Relaxed crystal structures

LiCdTl (I4mm), relaxed in r2SCAN:
{"group": "I4mm", "cell": {"a": 3.268, "c": 12.226}, "sites": [["Li", "2a", 0, 0, 0], ["Cd", "2a", 0, 0, 0.6459], ["Tl", "2a", 0, 0, 0.3366]]}

LiGdCd2 (P4/mmm), relaxed in r2SCAN:
{"group": "P4/mmm", "cell": {"a": 5.27, "c": 3.48}, "sites": [["Gd", "1a", 0, 0, 0], ["Li", "1c", 0.5, 0.5, 0], ["Cd", "2e", 0, 0.5, 0.5]]}

NaCdTl (Cmcm), relaxed in r2SCAN:
{"group": "Cmcm", "cell": {"a": 5.967, "b": 10.86, "c": 9.96}, "sites": [["Na", "8f", 0, 0.3341, 0.063], ["Tl", "4a", 0, 0, 0], ["Tl", "4c", 0, 0.8171, 0.25], ["Cd", "8g", 0.2415, 0.5762, 0.25]]}

MgCd (P-6m2), no spin, relaxed in r2SCAN:
{"group": "P-6m2", "cell": {"a": 3.212, "c": 4.807}, "sites": [["Cd", "1a", 0, 0, 0], ["Mg", "1d", "1/3", "2/3", 0.5]]}

NaCaCd3Tl (P63mc), relaxed in r2SCAN:
{"group": "P6_3mc", "cell": {"a": 5.977, "c": 9.869}, "sites": [["Ca", "2b", "1/3", "2/3", 0.06], ["Na", "2b", "1/3", "2/3", 0.4342], ["Tl", "2a", 0, 0, 0.0031], ["Cd", "6c", 0.8275, 0.1725, 0.2514]]}

LiCa2Cd2Tl (Cmcm), relaxed in r2SCAN:
{"group": "Cmcm", "cell": {"a": 6, "b": 10.195, "c": 9.849}, "sites": [["Ca", "8f", 0, 0.3341, 0.06], ["Tl", "4a", 0, 0, 0], ["Li", "4c", 0, 0.8454, 0.25], ["Cd", "8g", 0.2397, 0.5972, 0.25]]}

MgCd (Pmmn), no spin, relaxed in r2SCAN:
{"group": "Pmmn", "origin": 2, "cell": {"a": 3.211, "b": 5.077, "c": 5.235}, "sites": [["Cd", "2a", 0.25, 0.25, 0.0978], ["Mg", "2b", 0.25, 0.75, 0.4082]]}

KCd4Tl (Cmmm), relaxed in r2SCAN:
{"group": "Cmmm", "cell": {"a": 6.035, "b": 11.359, "c": 4.844}, "sites": [["K", "2a", 0, 0, 0], ["Cd", "4i", 0, 0.3172, 0], ["Tl", "2c", 0.5, 0, 0.5], ["Cd", "4f", 0.25, 0.25, 0.5]]}

MgCd2 (P-62m), no spin, relaxed in r2SCAN:
{"group": "P-62m", "cell": {"a": 5.456, "c": 4.927}, "sites": [["Cd", "1a", 0, 0, 0], ["Mg", "2c", "1/3", "2/3", 0], ["Cd", "3g", 0.3335, 0, 0.5]]}

Na2Cd3Pb (P63/mmc), relaxed in r2SCAN:
{"group": "P6_3/mmc", "cell": {"a": 5.982, "c": 10.103}, "sites": [["Na", "4f", "1/3", "2/3", 0.0637], ["Pb", "2a", 0, 0, 0], ["Cd", "6h", 0.827, 0.654, 0.25]]}
